Relaxed structures: Pm-3m FeCo(110) on Fm-3m NaCl(110)

2 cells of FeCo(110) on 1 of NaCl(110), with [1-10] along [1-10]; the film is strained by −1.8% and −1.8% in the plane and +2.0% along its normal. The learned potential PET-MAD placed the film on the substrate, for up to three pairs of terminations. DFT then relaxed up to 6 Å on each side of the interface, with the rest of the substrate held and the rest of the film rigid, and the same atoms of each slab alone.

The interface (10 Cl, 12 Co, 12 Fe and 10 Na atoms), relaxed in r2SCAN+rVV10:
44
Lattice="3.9255 0 0 0 5.5514 0 0 0 44.8" pbc="T T F"
Cl 1.968 0 7.22
Na 1.958 2.779 7.42
Na 0.006 0.002 9.139
Cl 3.924 2.776 9.233
Cl 1.964 0 11.159
Na 1.959 2.776 11.207
Na 0 0 13.141
Cl 0 2.776 13.141
Cl 1.963 0 15.104
Na 1.963 2.776 15.104
Na 0 0 17.067
Cl 0 2.776 17.067
Cl 1.963 0 19.029
Na 1.963 2.776 19.029
Na 3.925 0.004 20.963
Cl 0 2.78 21.008
Cl 1.964 0.008 22.905
Na 1.962 2.784 23.008
Na 0.003 0.013 24.784
Cl 3.925 2.787 24.971
Fe 3.912 1.395 27.468
Fe 3.912 4.212 27.473
Co 1.95 0.027 27.62
Co 1.949 2.804 27.652
Co 3.912 0.028 29.539
Fe 1.949 1.414 29.537
Co 3.912 2.803 29.54
Fe 1.949 4.193 29.538
Co 1.951 0.028 31.567
Fe 3.913 1.416 31.561
Co 1.951 2.804 31.567
Fe 3.913 4.191 31.561
Co 3.912 0.028 33.578
Fe 1.949 1.416 33.578
Co 3.912 2.804 33.578
Fe 1.949 4.192 33.578
Co 1.949 0.028 35.618
Fe 3.912 1.416 35.618
Co 1.949 2.804 35.618
Fe 3.912 4.192 35.618
Co 3.912 0.028 37.658
Fe 1.949 1.416 37.658
Co 3.912 2.804 37.658
Fe 1.949 4.192 37.658

The strained slab of Pm-3m FeCo(110) alone (12 Co and 12 Fe atoms), relaxed in r2SCAN+rVV10:
24
Lattice="3.9255 0 0 0 5.5514 0 0 0 24" pbc="T T F"
Fe 3.907 1.425 6.941
Fe 3.907 4.201 6.941
Co 1.944 0.037 7.063
Co 1.944 2.813 7.063
Co 3.907 0.037 8.99
Fe 1.944 1.425 8.971
Co 3.907 2.813 8.99
Fe 1.944 4.201 8.971
Co 1.943 0.037 11.008
Fe 3.906 1.425 11.005
Co 1.943 2.813 11.008
Fe 3.906 4.201 11.005
Co 3.906 0.037 13.02
Fe 1.943 1.425 13.02
Co 3.906 2.813 13.02
Fe 1.943 4.201 13.02
Co 1.943 0.037 15.06
Fe 3.906 1.425 15.06
Co 1.943 2.813 15.06
Fe 3.906 4.201 15.06
Co 3.906 0.037 17.101
Fe 1.943 1.425 17.101
Co 3.906 2.813 17.101
Fe 1.943 4.201 17.101
